Relaxed structures: amorphous SiO2/HfO2 with an oxide layer of 50% Po and 50% Ra

Each slab has the added oxide between SiO2 below and HfO2 above. Learned potentials melted, quenched and relaxed it. DFT then relaxed only its middle, for up to 12 steps.

A slab (Hf24O108Po4Ra4Si24), relaxed in r2SCAN:
164
Lattice="10.5 0 0 0 10.5 0 0 0 30" pbc="T T F"
O 0.076 7.246 5.231
O 2.615 6.814 5.407
O 3.907 4.44 5.811
O 7.717 6.801 5.76
O 5.443 2.107 5.897
O 6.523 4.466 5.948
O 1.752 9.341 5.873
O 5.176 6.732 6.049
Si 1.427 7.761 5.982
O 3.986 0.092 6.057
Si 3.738 6.014 6.239
Si 9.23 7.217 6.16
O 6.92 10.473 6.243
O 9.103 8.836 6.346
Si 5.208 3.607 6.374
Si 6.545 5.991 6.516
Si 5.449 0.635 6.577
Si 2.524 10.424 6.804
O 1.488 1.186 7.03
Si 8.323 10.082 7.013
O 9.348 0.839 7.215
O 10.342 3.313 7.244
O 9.539 5.99 7.204
O 1.266 7.563 7.599
Si 0.108 1.765 7.725
O 3.376 6.123 7.824
O 5.057 3.62 7.991
Si 10.142 4.735 8.025
O 5.37 0.556 8.196
O 6.45 5.825 8.167
O 2.964 9.984 8.323
O 7.96 9.428 8.44
O 1.083 5.178 8.635
Si 2.001 6.512 8.595
Si 5.653 4.68 9.054
Si 4.172 0.146 9.202
O 0.107 1.469 9.348
O 9.255 4.582 9.386
O 8.486 7.074 9.613
Si 8.499 8.684 9.742
O 6.898 4.52 10.101
O 4.454 5.167 10.057
O 2.04 7.06 10.088
O 9.942 9.354 10.063
O 4.878 9.519 10.146
O 3.629 1.286 10.201
Si 8.214 5.549 10.253
Si 0.039 0.294 10.512
O 5.895 7.196 10.785
O 7.509 9.183 10.914
O 1.531 10.439 10.984
Si 5.947 8.789 11.095
Si 4.836 6.118 11.336
Si 2.706 0.905 11.509
Si 2.058 6.579 11.662
O 9.699 0.895 11.783
O 8.52 5.703 11.819
O 2.023 4.963 11.869
O 3.619 6.926 12.038
O 2.071 2.261 12.091
Ra 10.159 3.713 12.386
O 5.489 5.108 12.424
O 0.892 7.305 12.492
O 3.535 0.101 12.628
O 5.712 9.022 12.636
Po 3.159 3.65 13.284
Si 9.56 0.639 13.44
O 5.562 1.569 13.377
Po 9.488 7.796 13.393
O 7.463 3.402 13.747
O 7.975 0.772 13.798
O 10.153 9.664 13.787
Si 4.36 0.597 13.938
O 10.326 1.758 14.243
Si 6.921 1.943 14.201
Po 6.443 5.266 14.191
Si 5.988 8.644 14.186
O 1.722 4.065 14.489
O 5.346 7.178 14.493
O 7.57 8.517 14.529
O 3.401 1.61 14.767
O 5.022 9.865 14.809
O 4.834 4.38 14.921
O 10.146 7.044 15.093
O 6.616 1.911 15.811
Ra 1.061 2.334 16.432
Ra 3.899 6.838 16.704
Po 4.869 2.536 16.858
Hf 10.455 6.444 17.038
O 1.38 5.098 17.22
O 8.767 5.43 17.155
O 5.607 8.828 17.448
Ra 8.163 9.659 17.419
O 5.551 4.291 17.466
O 0.361 8.287 17.88
O 5.546 1.412 18.381
O 3.033 0.481 18.738
O 0.048 0.602 18.67
O 3.254 3.241 18.721
O 3.14 8.441 18.805
Hf 4.885 9.794 18.939
Hf 8.474 4.784 19.046
O 10.065 3.386 19.12
O 3.392 5.726 19.122
O 10.355 5.925 19.079
O 6.697 5.992 19.067
Hf 1.47 9.667 19.097
Hf 1.585 4.555 19.301
O 7.169 3.356 19.546
Hf 5.155 4.494 19.491
O 6.804 10.206 19.542
O 8.569 8.212 20.082
Hf 10.361 1.749 20.346
Hf 6.609 1.536 20.389
Hf 3.245 1.836 20.365
O 5.061 8.297 20.425
Hf 3.274 7.21 20.479
Hf 6.806 7.315 20.534
O 1.564 3.015 20.625
Hf 10.196 7.221 20.569
O 1.372 8.335 20.62
O 4.924 2.984 20.732
O 1.484 0.471 20.876
O 4.798 0.492 20.929
O 8.556 1.073 20.92
O 1.555 5.794 20.942
O 8.539 5.753 20.942
O 5.028 5.854 21.022
O 3.236 1.728 22.606
O 6.742 1.724 22.604
O 10.245 1.728 22.606
O 3.231 6.976 22.588
O 6.742 6.97 22.585
O 10.248 6.976 22.587
O 3.243 4.447 22.799
O 6.743 4.441 22.79
O 10.243 4.446 22.799
O 3.242 9.701 22.789
O 6.743 9.696 22.782
O 10.246 9.7 22.789
Hf 1.493 0.319 23.087
Hf 4.994 0.314 23.081
Hf 8.495 0.314 23.082
Hf 1.493 5.564 23.078
Hf 4.994 5.558 23.073
Hf 8.493 5.557 23.073
Hf 3.243 2.977 24.193
Hf 6.743 2.975 24.189
Hf 10.243 2.977 24.193
Hf 3.241 8.225 24.174
Hf 6.744 8.222 24.169
Hf 10.245 8.224 24.174
O 4.992 6.929 24.539
O 8.494 6.926 24.541
O 1.492 1.681 24.569
O 4.993 1.679 24.559
O 8.493 1.677 24.561
O 1.493 4.126 24.612
O 4.996 4.123 24.611
O 8.49 4.122 24.611
O 1.492 6.931 24.552
O 1.494 9.374 24.605
O 4.995 9.37 24.601
O 8.492 9.367 24.599

A slab (Hf24O108Po4Ra4Si24), relaxed in r2SCAN:
164
Lattice="10.5 0 0 0 10.5 0 0 0 30" pbc="T T F"
O 3.533 9.895 5.296
O 1.272 0.677 5.385
O 3.287 2.171 5.352
O 3.229 7.18 5.645
O 9.991 2.781 5.739
Si 2.821 0.724 5.899
O 2.45 4.68 5.862
O 5.011 3.895 6.04
O 9.232 0.253 6.088
Si 0.002 1.269 6.146
O 7.404 2.807 6.195
Si 3.462 3.5 6.259
Si 3.416 8.642 6.326
Si 2.376 6.126 6.557
Si 8.826 3.444 6.667
O 0.836 6.633 6.719
O 8.62 5.064 6.766
Si 6.089 3.212 7.043
O 1.993 8.897 7.122
O 7.237 9.408 7.213
O 4.726 8.61 7.26
Si 8.752 9.887 7.387
O 3.221 0.674 7.505
O 6.768 6.92 7.459
Si 0.744 7.982 7.649
O 9.786 8.64 7.56
O 0.48 1.343 7.705
O 5.498 1.942 7.865
O 3.233 3.182 7.858
Si 7.53 5.58 7.881
Si 6.188 8.374 7.877
O 6.457 4.384 8.094
O 3.021 6.167 8.072
O 9.069 2.975 8.209
Si 3.953 1.817 8.407
O 8.807 0.345 8.707
Si 9.789 1.639 8.766
O 8.33 5.968 9.236
O 1.112 7.554 9.185
Si 2.502 6.757 9.515
O 6.128 8.481 9.482
O 3.851 1.535 9.958
O 3.618 7.83 10.078
O 10.139 1.812 10.337
O 5.468 6.079 10.532
Si 5.173 7.692 10.503
O 10.091 4.543 10.578
Si 8.751 5.403 10.687
O 2.38 5.646 10.658
O 5.22 3.347 11.159
O 7.49 4.527 11.21
Si 4.652 1.841 11.344
Si 5.939 4.777 11.438
O 5.638 0.574 11.614
Po 1.26 4.007 11.683
O 8.923 6.593 11.791
Si 9.676 1.593 11.916
O 5.431 8.379 11.963
O 9.806 0.002 12.211
O 8.184 2.046 12.34
O 3.475 1.811 12.458
O 1.877 10.214 12.554
O 0.403 8.081 12.661
Si 5.615 9.858 12.719
O 0.236 2.484 12.785
O 5.496 5.305 12.93
O 0.647 5.511 12.945
Po 3.593 6.178 12.988
Si 10.035 6.723 12.968
Si 0.415 9.667 13.024
O 2.884 4.338 13.244
Si 2.982 0.557 13.363
O 4.24 10.053 13.594
Si 7.654 2.589 13.814
O 6.798 9.726 13.78
O 6.083 2.198 14.096
O 8.044 4.083 14.148
O 9.488 6.764 14.464
O 0.322 9.815 14.619
O 2.517 1.161 14.783
Ra 6.912 7.064 14.844
O 3.911 6.518 14.884
O 8.362 1.514 14.976
Po 6.651 0.635 15.647
Ra 1.346 7.523 15.688
Ra 3.97 3.746 15.819
Po 1.07 0.684 16.221
Ra 9.552 4.267 16.196
O 7.487 9.515 16.778
O 1.871 5.426 16.924
O 2.188 9.673 16.913
O 1.984 2.349 17.008
O 7.371 5.763 17.057
O 6.742 2.123 17.183
O 0.944 0.54 18.734
O 8.857 0.623 18.716
O 3.488 7.497 18.723
O 1.016 7.638 18.651
O 8.902 7.576 18.711
Hf 7.744 9.316 18.74
O 3.468 0.652 18.847
O 0.736 3.973 18.783
O 3.398 4.017 18.764
Hf 2.018 5.738 18.804
O 8.413 3.994 18.904
Hf 7.525 6.027 18.931
Hf 7.474 2.107 19.026
Hf 2.249 9.311 18.995
Hf 2.031 2.336 19.057
O 6.39 7.893 19.31
O 6.401 0.181 19.449
O 5.794 5.543 19.88
O 5.828 2.543 20.101
Hf 4.697 7.386 20.247
Hf 4.717 0.711 20.323
Hf 9.944 4.051 20.336
Hf 10.183 7.582 20.307
Hf 10.117 0.535 20.35
Hf 4.559 4.076 20.368
O 0.657 5.8 20.437
O 0.665 2.29 20.605
O 0.878 9.315 20.562
O 3.756 9.286 20.667
O 8.761 9.319 20.723
O 8.652 2.227 20.821
O 3.372 2.326 20.815
O 3.4 5.806 20.797
O 8.668 5.848 20.781
O 4.606 0.557 22.445
O 4.607 4.054 22.445
O 4.608 7.556 22.441
O 9.858 0.547 22.459
O 9.86 4.049 22.461
O 9.859 7.551 22.462
O 2.079 0.551 22.64
O 2.082 4.054 22.643
O 7.333 4.057 22.65
O 2.079 7.554 22.639
O 7.332 0.56 22.651
O 7.336 7.559 22.65
Hf 3.199 2.303 22.926
Hf 8.45 2.307 22.946
Hf 3.198 5.806 22.926
Hf 8.45 5.807 22.946
Hf 3.198 9.304 22.924
Hf 8.45 9.309 22.944
Hf 0.617 0.549 24.039
Hf 5.858 0.559 24.033
Hf 0.619 4.05 24.041
Hf 5.86 4.058 24.033
Hf 0.618 7.551 24.04
Hf 5.86 7.558 24.03
O 4.569 2.31 24.401
O 9.827 2.3 24.414
O 4.567 5.811 24.4
O 9.822 5.799 24.419
O 4.567 9.308 24.398
O 9.823 9.307 24.418
O 1.769 2.3 24.458
O 7.01 2.31 24.468
O 1.765 5.805 24.458
O 7.007 5.809 24.463
O 1.767 9.298 24.458
O 7.007 9.31 24.464

A slab (Hf24O108Po4Ra4Si24), relaxed in r2SCAN:
164
Lattice="10.5 0 0 0 10.5 0 0 0 30" pbc="T T F"
O 6.418 1.572 5.378
O 6.151 4.342 5.404
O 4.098 6.416 5.38
O 1.29 6.825 5.424
O 9.166 7.465 5.524
O 8.534 3.008 5.551
O 7.341 9.453 5.685
Si 6.956 3.012 5.948
O 4.811 10.078 5.944
O 0.769 2.7 5.95
O 10.021 4.987 6.013
Si 5.498 5.743 6.012
O 6.619 6.899 5.956
Si 6.309 0.128 6.138
Si 2.75 7.057 6.119
Si 10.364 6.546 6.154
Si 7.791 7.989 6.238
O 2.774 8.665 6.349
O 2.642 0.963 6.408
Si 9.867 3.431 6.359
Si 3.431 10.082 6.772
Si 2.055 2.389 6.907
O 3.116 3.634 6.927
O 5.06 5.32 7.518
O 2.64 6.227 7.512
O 6.863 2.955 7.581
O 6.517 0.387 7.723
O 10.346 6.828 7.765
O 8.091 8.083 7.846
O 9.66 3.035 7.934
Si 3.524 4.917 7.871
O 3.594 10.123 8.379
O 1.585 2.335 8.465
Si 6.589 1.735 8.608
Si 9.029 7.041 8.685
O 8.13 5.674 8.859
O 5.081 1.956 9.212
Si 0.244 2.879 9.205
O 3.387 4.549 9.408
O 1.34 9.606 9.652
O 7.568 1.55 9.846
Si 2.925 9.801 9.824
O 5.979 4.632 10.041
O 0.62 4.211 10.072
O 10.267 1.71 10.202
O 9.412 7.64 10.165
Si 7.473 5.144 10.266
Po 10.017 10.225 10.322
O 3.547 8.442 10.491
Si 4.467 4.562 10.588
O 3.188 0.673 10.681
Si 4.467 1.648 10.687
O 1.802 6.496 10.893
O 8.288 3.95 10.963
Si 7.178 0.956 11.328
O 4.277 3.133 11.359
Si 0.981 5.151 11.381
O 4.275 5.929 11.44
O 7.536 6.363 11.353
O 7.997 10.091 11.424
O 5.583 0.792 11.498
Si 3.169 7.174 11.453
Si 9.027 6.963 11.67
O 10.064 5.751 11.903
O 0.118 10.162 12.239
Si 8.604 3.333 12.437
O 7.613 2.002 12.483
O 10.129 2.919 12.605
O 1.875 4.553 12.581
O 9.098 7.902 12.929
O 3.139 7.694 12.975
Po 9.074 9.983 13.666
O 8.27 4.116 13.82
Po 5.629 4.664 13.777
O 3.867 3.827 14.086
Si 2.248 4.435 14.224
O 5.248 6.592 14.247
Si 3.717 7.21 14.465
Hf 10.298 3.011 14.598
O 9.812 1.091 14.724
O 1.799 2.927 14.845
O 0.609 4.899 14.834
O 2.741 5.941 14.846
Po 0.12 7.025 15.185
O 9.908 9.067 15.287
O 3.76 8.359 15.533
O 6.172 4.305 15.633
O 8.822 6.425 15.82
Ra 3.425 0.312 16.413
O 9.296 3.26 16.364
Hf 7.998 4.711 16.36
O 0.838 7.222 16.997
O 5.962 0.366 17.099
Ra 8.595 0.539 17.183
Ra 1.1 3.894 18.128
O 7.181 4.818 18.094
Ra 5.788 7.43 18.06
O 2.118 1.364 18.756
O 9.743 5.782 18.84
O 4.328 9.498 18.834
Hf 5.722 0.497 19.031
O 4.601 2.268 18.964
O 4.654 5.282 19.006
Hf 0.499 7.381 18.986
O 9.81 9.189 18.99
O 9.975 1.834 19.064
O 7.192 1.984 19.334
Hf 5.958 3.768 19.406
O 2.005 6.254 19.495
O 1.772 8.957 19.509
O 7.191 9.768 19.533
Hf 0.733 0.249 19.687
O 7.519 7.196 20.31
O 2.287 3.766 20.464
Hf 3.246 2.078 20.551
Hf 8.776 2.321 20.599
Hf 3.447 5.477 20.573
Hf 8.743 5.621 20.563
Hf 8.554 8.898 20.606
Hf 3.431 9.228 20.602
O 7.463 4.062 20.714
O 4.707 0.394 21.021
O 4.29 7.415 20.993
O 10.043 7.358 21.016
O 2.07 0.431 21.145
O 9.659 0.354 21.113
O 4.76 3.777 21.116
O 9.95 3.885 21.07
O 3.482 2.12 22.725
O 8.732 2.12 22.728
O 3.482 5.622 22.725
O 8.732 5.62 22.727
O 3.483 9.12 22.724
O 8.732 9.118 22.727
O 0.759 2.117 22.927
O 6.011 2.119 22.923
O 0.76 5.616 22.925
O 6.011 5.618 22.922
O 0.76 9.117 22.924
O 6.01 9.119 22.921
Hf 4.899 0.37 23.209
Hf 10.149 0.365 23.212
Hf 4.899 3.869 23.208
Hf 10.148 3.866 23.213
Hf 4.898 7.369 23.207
Hf 10.148 7.366 23.212
Hf 2.235 2.116 24.312
Hf 7.484 2.117 24.312
Hf 2.236 5.616 24.312
Hf 7.485 5.618 24.312
Hf 2.236 9.115 24.311
Hf 7.484 9.118 24.311
O 1.09 0.365 24.737
O 3.532 0.368 24.681
O 6.339 0.369 24.734
O 8.781 0.367 24.685
O 1.09 3.867 24.74
O 3.531 3.868 24.68
O 6.339 3.87 24.736
O 8.78 3.869 24.686
O 1.092 7.366 24.737
O 3.532 7.369 24.683
O 6.34 7.369 24.734
O 8.781 7.369 24.687

A slab (Hf24O108Po4Ra4Si24), relaxed in r2SCAN:
164
Lattice="10.5 0 0 0 10.5 0 0 0 30" pbc="T T F"
O 2.559 4.74 5.345
O 5.259 4.156 5.414
O 4.433 6.752 5.358
O 10.474 4.151 5.682
Si 4.066 5.213 5.792
O 2.59 8.597 5.791
O 5.955 1.586 5.899
O 5.133 9.379 5.854
O 7.864 3.404 6.092
O 10.284 9.016 6.069
Si 4.122 8.143 6.198
Si 6.244 3.152 6.279
Si 1.242 4.993 6.296
O 0.971 6.608 6.328
O 7.634 10.082 6.356
Si 6.064 0.06 6.513
Si 1.165 8.214 6.499
Si 9.262 3.897 6.756
Si 8.955 9.348 6.995
O 3.843 5.244 7.391
O 9.126 5.378 7.398
O 8.441 7.936 7.569
O 5.896 3.523 7.825
O 1.379 4.453 7.848
O 4.256 7.725 7.796
O 5.434 0.229 8.012
O 9.848 2.943 7.971
O 1.408 8.662 8.032
O 6.817 6.023 8.172
Si 8.358 6.497 8.249
O 9.446 10.3 8.209
Si 3.867 6.323 8.585
Si 0.545 3.571 8.945
Si 6.134 4.733 8.886
O 2.587 6.678 9.445
Si 1.675 8.02 9.475
Si 5.849 0.101 9.581
Si 8.764 0.132 9.625
O 4.864 5.491 9.592
O 7.308 9.917 9.638
O 8.643 6.43 9.834
O 1.238 2.451 9.871
O 8.523 1.72 9.958
O 7.019 4.008 10.046
O 0.034 4.675 10.054
O 0.35 7.448 10.116
O 5.941 1.588 10.229
O 2.327 9.175 10.341
O 4.877 9.691 10.505
Si 7.225 2.49 10.596
Si 10.049 6.139 10.582
O 3.248 1.137 10.726
O 9.703 9.992 10.734
Si 3.418 10.07 11.081
Si 2.079 2.121 11.238
O 2.59 3.473 11.947
O 7.458 2.635 12.193
O 10.076 6.218 12.174
Si 9.488 9.674 12.307
O 1.27 1.233 12.372
O 8.275 8.638 12.525
O 3.094 9.853 12.671
O 0.485 9.206 12.795
O 9.133 0.528 13.104
Po 9.309 2.608 13.109
O 4.889 3.03 13.28
Po 6.06 5.033 13.3
Si 1.595 10.351 13.272
Si 3.421 3.708 13.371
O 3.874 5.312 13.539
O 8.556 4.719 13.564
O 6.307 7.125 13.643
Si 9.652 5.94 13.729
Si 7.583 8.119 13.963
O 2.486 3.125 14.55
O 8.846 7.155 14.475
O 0.409 5.592 14.648
Ra 2.463 7.426 14.764
O 1.608 10.316 14.837
O 8.659 2.332 14.886
O 7.286 9.335 14.935
O 6.23 4.603 15.204
Ra 5.783 1.282 15.357
Ra 9.45 0.07 16.295
Ra 8.836 4.435 16.575
Po 2.143 3.459 16.655
O 0.5 2.379 17.03
O 3.922 6.926 17.015
O 3.677 2.271 17.074
Po 5.319 5.456 17.118
O 7.414 1.989 17.19
O 7.013 6.486 17.273
O 2.105 3.446 18.877
O 5.563 3.375 18.905
O 1.947 8.615 18.924
O 9.072 8.558 18.862
O 5.488 0.807 19.007
O 9.203 0.798 18.965
O 9.075 3.328 18.993
O 1.931 6.118 18.998
O 9.163 6.052 19.016
O 5.549 8.462 19.004
O 2.048 0.924 19.076
Hf 7.287 2.095 19.13
O 5.308 5.975 19.129
Hf 0.311 2.149 19.314
Hf 3.846 2.095 19.278
Hf 7.351 7.387 19.251
Hf 3.685 7.452 19.283
Hf 0.285 7.41 19.453
Hf 9.049 4.697 20.537
Hf 2.07 4.786 20.532
Hf 5.56 9.945 20.499
Hf 2.029 10.029 20.522
Hf 9.033 10.006 20.515
Hf 5.561 4.615 20.608
O 0.353 3.619 20.738
O 3.787 3.581 20.744
O 7.302 3.59 20.736
O 7.339 8.841 20.715
O 3.75 8.889 20.714
O 0.267 8.865 20.829
O 7.324 0.845 20.907
O 7.279 6.135 20.891
O 0.285 0.903 20.987
O 3.801 0.88 20.98
O 0.3 6.144 21.027
O 3.685 6.191 20.978
O 2.035 4.997 22.652
O 5.537 4.998 22.653
O 9.038 4.997 22.651
O 2.037 10.246 22.654
O 5.535 10.247 22.654
O 9.038 10.246 22.654
O 2.037 2.272 22.846
O 5.537 2.272 22.848
O 9.034 2.273 22.846
O 2.036 7.524 22.844
O 5.536 7.524 22.847
O 9.036 7.523 22.846
Hf 0.285 1.157 23.136
Hf 3.786 1.157 23.137
Hf 7.285 1.158 23.137
Hf 0.285 6.408 23.135
Hf 3.786 6.408 23.135
Hf 7.286 6.408 23.135
Hf 2.037 3.743 24.235
Hf 5.537 3.744 24.236
Hf 9.036 3.744 24.236
Hf 2.036 8.993 24.236
Hf 5.537 8.994 24.238
Hf 9.037 8.993 24.238
O 0.285 5.038 24.609
O 3.785 5.038 24.609
O 7.288 5.037 24.609
O 0.287 10.288 24.611
O 3.786 10.287 24.612
O 7.286 10.286 24.611
O 0.285 2.596 24.659
O 3.786 2.596 24.662
O 7.286 2.596 24.664
O 0.287 7.845 24.66
O 3.785 7.846 24.661
O 7.287 7.845 24.663

A slab (Hf24O108Po4Ra4Si24), relaxed in r2SCAN:
164
Lattice="10.5 0 0 0 10.5 0 0 0 30" pbc="T T F"
O 8.712 0.802 5.355
O 3.571 0.845 5.522
O 0.924 1.578 5.469
O 3.072 6.178 5.51
O 9.361 3.34 5.597
O 2.744 3.464 5.61
O 8.337 8.736 5.796
O 6.132 10.405 5.753
Si 9.87 1.815 5.934
O 0.664 5.128 5.918
Si 2.43 1.911 6.039
O 8.807 6.131 6.006
O 4.128 8.732 5.98
Si 7.721 10.218 6.098
Si 2.249 4.91 6.159
Si 9.651 4.77 6.34
Si 4.583 10.281 6.279
Si 3.612 7.319 6.567
Si 8.448 7.494 6.836
O 4.711 6.505 7.445
O 9.931 1.533 7.538
O 7.008 7.413 7.53
O 2.352 7.602 7.576
O 2.51 1.845 7.666
O 7.852 10.403 7.711
O 2.392 4.998 7.784
O 4.439 0.126 7.882
O 9.295 4.494 7.913
O 9.434 7.773 8.114
O 7.606 2.42 8.207
O 6.715 4.896 8.295
Si 6.062 6.389 8.305
Si 8.604 1.15 8.392
Si 2.115 6.365 8.615
Si 3.667 1.329 8.684
Si 7.96 3.932 8.665
O 4.771 2.489 9.06
O 0.663 6.328 9.281
Si 9.938 7.318 9.548
O 9.223 0.779 9.836
O 3.097 6.655 9.86
O 5.918 6.83 9.885
O 3.407 0.882 10.214
O 8.228 3.887 10.246
O 8.838 6.45 10.346
O 10.323 8.703 10.305
Si 4.449 2.099 10.738
O 7.866 9.366 10.839
Si 9.348 9.968 10.791
Si 8.523 5.133 11.211
Si 3.042 7.101 11.416
O 5.815 1.633 11.453
Si 5.891 6.595 11.484
O 3.398 8.715 11.613
O 3.522 2.841 11.871
O 7.053 5.479 11.947
Po 6.167 10.006 11.874
O 4.38 6.24 11.97
O 1.719 6.752 12.218
O 10.021 10.318 12.218
O 9.633 4.743 12.273
O 6.395 7.774 12.497
O 0.984 2.768 12.599
O 2.437 0.511 12.753
Si 2.446 2.138 12.966
Si 3.268 9.619 13.017
O 9.158 7.473 13.059
Po 0.315 8.636 13.147
O 7.363 0.155 13.337
O 8.977 2.442 13.3
Si 10.207 3.549 13.269
O 4.761 10.007 13.49
Hf 7.571 6.628 13.939
Po 7.226 2.072 14.132
O 2.55 8.715 14.126
O 2.821 2.536 14.48
Ra 2.683 5.467 14.486
O 0.145 4.225 14.633
O 7.433 4.652 14.579
O 5.767 6.484 15.005
O 0.036 9.564 15.043
O 4.922 3.97 15.401
Si 6.133 4.986 15.608
O 8.46 7.184 15.603
O 8.263 1.699 15.854
O 4.998 1.171 16.112
Ra 4.324 8.989 16.206
Po 9.916 0.369 16.426
Hf 3.666 2.534 16.404
O 8.359 9.64 16.702
O 2.583 4.388 16.994
Ra 9.611 4.53 16.99
Si 8.255 8 16.982
O 6.793 4.894 17.063
O 2.258 1.3 17.302
O 6.725 7.931 17.418
O 2.269 7.357 17.471
O 9.431 7.465 17.985
Ra 6.58 0.971 18.251
O 10.321 10.025 18.442
O 4.805 3.055 18.456
Hf 2.755 5.516 18.549
O 10.383 2.363 18.626
Hf 0.894 8.089 18.655
O 4.741 6.133 18.763
O 4.948 9.428 18.772
Hf 1.326 0.964 19.041
Hf 6.224 4.563 19.012
O 7.85 3.398 19.124
O 0.784 6.171 19.247
Hf 6.052 7.737 19.358
O 2.143 9.445 19.484
O 7.477 6.095 19.695
O 2.604 4.139 19.938
O 7.724 8.696 19.983
O 2.78 1.256 20.295
Hf 9.274 2.66 20.314
O 8.092 1.028 20.389
Hf 4.007 2.873 20.424
Hf 9.38 6.345 20.358
Hf 3.951 9.945 20.439
Hf 9.15 9.905 20.486
O 10.385 8.123 20.738
O 5.187 1.03 20.826
O 5.443 4.273 20.848
O 9.984 4.545 20.839
O 0.106 0.998 20.857
O 5.004 8.204 20.966
O 3.986 2.804 22.523
O 9.24 2.822 22.522
O 3.991 6.293 22.528
O 9.243 6.321 22.521
O 3.985 9.816 22.532
O 9.238 9.81 22.53
O 1.263 2.815 22.724
O 6.515 2.813 22.71
O 1.27 6.316 22.721
O 6.516 6.309 22.712
O 1.264 9.812 22.736
O 6.51 9.814 22.726
Hf 0.151 1.065 23.015
Hf 5.394 1.064 23.012
Hf 0.15 4.567 23.008
Hf 5.395 4.559 23.006
Hf 0.15 8.062 23.019
Hf 5.402 8.058 23.01
Hf 2.735 2.811 24.111
Hf 7.979 2.817 24.102
Hf 2.734 6.307 24.113
Hf 7.984 6.312 24.103
Hf 2.735 9.811 24.12
Hf 7.982 9.814 24.11
O 1.584 1.065 24.545
O 4.025 1.064 24.488
O 6.832 1.07 24.535
O 9.271 1.071 24.477
O 1.581 4.565 24.54
O 4.024 4.55 24.483
O 6.83 4.564 24.532
O 9.271 4.571 24.473
O 1.586 8.057 24.55
O 4.026 8.054 24.477
O 6.835 8.06 24.534
O 9.274 8.063 24.486

A slab (Hf24O108Po4Ra4Si24), relaxed in r2SCAN:
164
Lattice="10.5 0 0 0 10.5 0 0 0 30" pbc="T T F"
O 4.519 5.859 5.252
O 6.736 7.377 5.391
O 4.384 8.617 5.353
O 4.951 3.143 5.586
O 8.844 5.83 5.729
O 5.227 0.574 5.788
Si 5.155 7.275 5.775
O 8.979 3.137 5.928
O 2.621 10.382 6.041
O 0.638 4.596 6.185
Si 4.517 4.554 6.243
Si 8.043 7.101 6.326
Si 4.161 9.939 6.26
O 8.569 0.456 6.434
Si 9.541 4.578 6.445
O 9.036 8.365 6.388
O 1.422 2.11 6.496
Si 5.426 1.963 6.603
Si 8.461 1.982 6.95
O 3.075 4.313 6.936
Si 1.624 3.633 7.05
Si 1.598 0.597 7.076
O 6.899 2.22 7.169
Si 9.264 9.726 7.224
O 5.689 4.797 7.35
O 1.823 7.918 7.291
O 0.322 10.137 7.269
O 5.017 7.252 7.401
O 7.51 6.721 7.823
O 4.37 9.854 7.899
O 4.508 1.939 7.957
O 9.303 4.631 8.078
Si 6.006 6.187 8.122
O 9.339 2.092 8.331
O 2.257 0.732 8.555
O 1.1 3.578 8.603
Si 3.866 0.668 8.741
O 8.564 9.489 8.691
Si 1.653 7.914 8.8
Si 10.008 3.449 8.963
O 1.531 6.384 9.489
O 5.872 5.913 9.728
O 0.339 8.585 9.656
O 2.836 8.622 9.75
Si 9.491 9.348 10.033
O 4.41 0.647 10.268
O 9.59 3.246 10.524
O 6.765 3.453 10.484
Po 8.069 1.744 10.649
O 9.627 0.297 10.737
O 4.229 4.164 10.762
Si 5.791 4.672 10.773
Si 1.256 6.284 11.035
O 8.691 8.427 11.148
O 2.308 2.307 11.289
Si 2.751 8.802 11.324
Si 2.938 3.758 11.598
O 1.714 4.822 11.567
O 10.219 6.284 11.562
Si 4.803 0.099 11.744
O 1.894 10.126 11.805
O 2.126 7.391 11.916
O 4.261 9.067 11.898
O 6.356 0.366 12.034
Si 9.332 7.445 12.247
O 6.117 5.168 12.327
Si 2.25 1.092 12.39
O 8.403 1.888 12.661
O 3.868 0.975 12.838
O 8.11 6.788 13.069
O 3.308 3.914 13.203
O 10.285 8.242 13.282
Po 9.884 3.231 13.422
Si 7.183 5.539 13.492
O 1.28 1.633 13.563
Po 7.688 10.191 13.807
O 8.148 4.329 14.014
O 6.132 8.929 14.141
Po 2.352 5.527 14.177
O 0.624 4.646 14.639
Ra 5.019 2.705 14.807
O 6.317 5.957 14.816
Si 0.031 8.694 14.844
O 1.17 9.84 14.938
O 6.902 0.918 15.09
O 9.777 2.258 15.186
O 9.056 9.226 15.322
O 3.464 7.542 15.425
Hf 5.411 7.662 15.372
Hf 0.93 1.146 15.694
O 0.632 7.426 15.693
O 3.341 4.84 15.761
O 2.487 2.214 16.293
Ra 9.201 5.774 16.801
Hf 2.255 7.197 17.068
O 5.936 8.256 17.13
O 0.103 0.407 17.348
Hf 2.666 3.818 17.527
Ra 7.962 1.398 17.571
O 1.397 5.475 17.6
O 3.803 6.482 18.261
O 1.892 8.668 18.267
O 8.326 3.988 18.425
O 4.396 3.569 18.469
O 9.884 7.653 18.709
Hf 0.19 9.574 18.834
O 1.566 3.055 18.947
Hf 5.261 7.609 18.86
O 8.613 9.803 19.205
O 5.835 1.3 19.652
O 6.866 6.91 19.664
O 4.341 8.915 20.006
O 8.513 1.896 20.104
O 0.386 0.558 20.276
Hf 4.851 2.975 20.288
Hf 8.512 3.886 20.318
Hf 8.652 7.543 20.29
Ra 1.498 5.897 20.448
O 9.344 5.772 20.557
O 3.447 1.214 20.74
Hf 1.539 2.154 20.685
Hf 5.064 10.487 20.834
Hf 8.754 0.211 20.942
O 6.587 3.747 21.086
O 10.46 3.442 21.209
O 3.17 3.71 21.198
O 10.015 8.881 21.182
O 6.919 9.589 21.239
O 1.531 2.2 22.84
O 5.023 2.197 22.841
O 8.518 2.197 22.842
O 1.527 7.456 22.815
O 5.021 7.451 22.819
O 8.519 7.452 22.816
O 1.527 4.726 23.025
O 5.023 4.724 23.035
O 8.523 4.723 23.031
O 1.53 9.983 23.013
O 5.032 9.981 23.016
O 8.527 9.981 23.014
Hf 3.274 3.608 23.327
Hf 6.772 3.61 23.328
Hf 10.276 3.611 23.323
Hf 3.279 8.864 23.295
Hf 6.778 8.863 23.298
Hf 10.278 8.866 23.294
Hf 1.53 0.942 24.417
Hf 5.03 0.942 24.42
Hf 8.528 0.941 24.419
Hf 1.526 6.204 24.404
Hf 5.023 6.204 24.411
Hf 8.525 6.204 24.406
O 3.277 2.236 24.802
O 6.772 2.238 24.803
O 10.277 2.237 24.793
O 3.271 5.054 24.848
O 6.775 5.056 24.846
O 10.277 5.056 24.84
O 3.272 7.496 24.773
O 6.772 7.496 24.774
O 10.274 7.496 24.765
O 3.281 10.292 24.831
O 6.782 10.293 24.837
O 10.279 10.294 24.831
